Relaxed crystal structures

Li2Fe3SbO8 (Cc), relaxed in r2SCAN+U:
{"group": "Cc", "cell": {"a": 6.018, "b": 10.296, "c": 9.575, "beta": 90.39}, "sites": [["Li", "4a", 0.5, 0.1713, 0.935], ["Li", "4a", -0.0056, 0.0067, 0.5381], ["Fe", "4a", 0.0085, 0.8297, 0.2588], ["Fe", "4a", 0.7534, 0.0836, 0.2555], ["Fe", "4a", 0.5257, 0.1652, 0.5353], ["Sb", "4a", 0.2629, 0.0838, 0.2562], ["O", "4a", 0.012, 0.0012, 0.3547], ["O", "4a", 0.5018, 0.165, 0.1431], ["O", "4a", 0.001, 0.5142, 0.38], ["O", "4a", 0.7229, 0.2364, 0.3833], ["O", "4a", 0.2788, 0.237, 0.3812], ["O", "4a", 0.0133, 0.8392, 0.6404], ["O", "4a", 0.2519, 0.0787, 0.6412], ["O", "4a", 0.7594, 0.0827, 0.6423]]}

Li2Fe3RuO8 (Cc), relaxed in r2SCAN+U:
{"group": "Cc", "cell": {"a": 5.942, "b": 10.225, "c": 9.506, "beta": 89.95}, "sites": [["Li", "4a", 0.5, 0.1715, 0.935], ["Li", "4a", 0.0156, 0.003, 0.5399], ["Fe", "4a", 0.0119, 0.8291, 0.2573], ["Fe", "4a", 0.7591, 0.0839, 0.2544], ["Fe", "4a", 0.5264, 0.165, 0.5382], ["Ru", "4a", 0.2692, 0.0839, 0.259], ["O", "4a", 0.0188, 0.0013, 0.354], ["O", "4a", 0.5047, 0.1632, 0.1437], ["O", "4a", 0.001, 0.5153, 0.3797], ["O", "4a", 0.7277, 0.2367, 0.3821], ["O", "4a", 0.2815, 0.2345, 0.381], ["O", "4a", 0.0191, 0.838, 0.6415], ["O", "4a", 0.2625, 0.0802, 0.643], ["O", "4a", 0.7694, 0.0819, 0.6424]]}

Li2Fe3RuO8 (Cc), relaxed in HSE06:
{"group": "Cc", "cell": {"a": 5.922, "b": 10.192, "c": 9.499, "beta": 89.85}, "sites": [["Li", "4a", 0.5, 0.1717, 0.935], ["Li", "4a", 0.0185, 0.0031, 0.5394], ["Fe", "4a", 0.0146, 0.8293, 0.2572], ["Fe", "4a", 0.7617, 0.0845, 0.254], ["Fe", "4a", 0.5309, 0.1649, 0.5391], ["Ru", "4a", 0.2716, 0.0841, 0.2594], ["O", "4a", 0.0211, 0.0017, 0.3534], ["O", "4a", 0.506, 0.1631, 0.1443], ["O", "4a", 0.0007, 0.5157, 0.3783], ["O", "4a", 0.7281, 0.2363, 0.3822], ["O", "4a", 0.282, 0.2336, 0.379], ["O", "4a", 0.0221, 0.8379, 0.6419], ["O", "4a", 0.265, 0.0795, 0.6437], ["O", "4a", 0.7711, 0.0818, 0.6422]]}

MnFeIn2O6 (Pc), relaxed in r2SCAN+U:
{"group": "Pc", "cell": {"a": 7.617, "b": 5.288, "c": 5.658, "beta": 93.65}, "sites": [["In", "2a", 0.718, 0.2504, 0.5693], ["In", "2a", 0.2163, 0.751, 0.0746], ["Mn", "2a", 0.0056, 0.2488, 0.9942], ["Fe", "2a", 0.5035, 0.7495, 0.5036], ["O", "2a", 0.7606, 0.1257, 0.9522], ["O", "2a", 0.9598, 0.563, 0.142], ["O", "2a", 0.0843, 0.0333, 0.3029], ["O", "2a", 0.2572, 0.6242, 0.4607], ["O", "2a", 0.4622, 0.0753, 0.6597], ["O", "2a", 0.5844, 0.5491, 0.7835]]}

Bi2MnFeO6 (Pc), relaxed in r2SCAN+U:
{"group": "Pc", "cell": {"a": 5.69, "b": 5.587, "c": 7.873, "beta": 90.39}, "sites": [["Bi", "2a", 0.5583, -0.0042, 0.7208], ["Bi", "2a", 0.0696, 0.4957, 0.7221], ["Mn", "2a", 0.9971, 0.0006, 0.0017], ["Fe", "2a", 0.5132, 0.5059, -0.0007], ["O", "2a", 0.9583, 0.9391, 0.7552], ["O", "2a", 0.4613, 0.5732, 0.7576], ["O", "2a", 0.182, 0.2841, 0.9842], ["O", "2a", 0.677, 0.2049, 0.9871], ["O", "2a", 0.2683, 0.757, 0.0585], ["O", "2a", 0.7697, 0.7344, 0.0486]]}

Li2Fe3NbO8 (Cc), relaxed in r2SCAN+U:
{"group": "Cc", "cell": {"a": 6.003, "b": 10.274, "c": 9.6, "beta": 90.01}, "sites": [["Li", "4a", 0.5, 0.1765, 0.935], ["Li", "4a", -0.002, 0.0037, 0.5353], ["Fe", "4a", -0.0052, 0.8283, 0.2534], ["Fe", "4a", 0.7622, 0.0899, 0.2474], ["Fe", "4a", 0.5238, 0.1714, 0.5361], ["Nb", "4a", 0.274, 0.0736, 0.2613], ["O", "4a", 0.0058, -0.0005, 0.3507], ["O", "4a", 0.4955, 0.1618, 0.1403], ["O", "4a", 0.0003, 0.5092, 0.3783], ["O", "4a", 0.7165, 0.2356, 0.3792], ["O", "4a", 0.2755, 0.2327, 0.3775], ["O", "4a", 0.0115, 0.8382, 0.6375], ["O", "4a", 0.2533, 0.0836, 0.6381], ["O", "4a", 0.7595, 0.0826, 0.639]]}

Li2Fe3OsO8 (Cc), relaxed in r2SCAN+U:
{"group": "Cc", "cell": {"a": 5.965, "b": 10.248, "c": 9.53, "beta": 89.99}, "sites": [["Li", "4a", 0.5, 0.1718, 0.935], ["Li", "4a", 0.0102, 0.0047, 0.5396], ["Fe", "4a", 0.0092, 0.8283, 0.2586], ["Fe", "4a", 0.7564, 0.0834, 0.2552], ["Fe", "4a", 0.5274, 0.165, 0.5376], ["Os", "4a", 0.2684, 0.0839, 0.2576], ["O", "4a", 0.0186, 0.0015, 0.354], ["O", "4a", 0.5052, 0.1635, 0.1429], ["O", "4a", 0.0004, 0.5152, 0.3804], ["O", "4a", 0.7273, 0.2367, 0.3825], ["O", "4a", 0.2808, 0.2346, 0.382], ["O", "4a", 0.0189, 0.8391, 0.6417], ["O", "4a", 0.26, 0.0795, 0.643], ["O", "4a", 0.767, 0.0825, 0.643]]}

LiMnFeO4 (Cc), relaxed in r2SCAN+U:
{"group": "Cc", "cell": {"a": 5.818, "b": 10.068, "c": 9.269, "beta": 91.09}, "sites": [["Li", "4a", 0.5, 0.169, 0.935], ["Li", "4a", 0.0157, -0.0024, 0.5312], ["Fe", "4a", 0.0101, 0.8324, 0.2489], ["Fe", "4a", 0.7574, 0.0869, 0.2476], ["Mn", "4a", 0.5138, 0.1628, 0.522], ["Mn", "4a", 0.268, 0.0875, 0.2517], ["O", "4a", 0.024, 0.0055, 0.3436], ["O", "4a", 0.496, 0.1648, 0.1408], ["O", "4a", -0.0012, 0.5204, 0.3816], ["O", "4a", 0.7219, 0.237, 0.3897], ["O", "4a", 0.285, 0.2339, 0.3842], ["O", "4a", 0.0183, 0.8286, 0.6352], ["O", "4a", 0.2682, 0.0775, 0.6374], ["O", "4a", 0.7543, 0.0818, 0.6295]]}

Li2Fe3RuO8 (P63mc), relaxed in r2SCAN+U:
{"group": "P6_3mc", "cell": {"a": 5.891, "c": 9.522}, "sites": [["Li", "2b", "1/3", "2/3", 0.94], ["Li", "2a", 0, 0, 0.5266], ["Fe", "6c", 0.1701, -0.1701, 0.2489], ["Ru", "2b", "1/3", "2/3", 0.5229], ["O", "2a", 0, 0, 0.3408], ["O", "2b", "1/3", "2/3", 0.141], ["O", "6c", 0.4794, -0.4794, 0.3851], ["O", "6c", 0.1703, -0.1703, 0.6312]]}

Li2Fe3RuO8 (P4332), relaxed in r2SCAN+U:
{"group": "P4_332", "cell": {"a": 8.432}, "sites": [["Li", "8c", 0.0003, 0.0003, 0.0003], ["Ru", "4b", 0.625, 0.625, 0.625], ["Fe", "12d", 0.125, 0.3792, 0.8708], ["O", "8c", 0.3859, 0.3859, 0.3859], ["O", "24e", 0.1148, 0.1071, 0.3841]]}

Li2Fe3RuO8 (C2/m), relaxed in r2SCAN+U:
{"group": "C2/m", "cell": {"a": 10.231, "b": 5.84, "c": 5.962, "beta": 126.21}, "sites": [["Ru", "2a", 0, 0, 0], ["Fe", "2c", 0, 0, 0.5], ["Li", "4e", 0.25, 0.25, 0], ["Fe", "4i", 0.3623, 0, 0.6277], ["O", "4i", 0.2327, 0, 0.2365], ["O", "4i", 0.233, 0, 0.7415], ["O", "8j", -0.0009, 0.233, 0.7605]]}
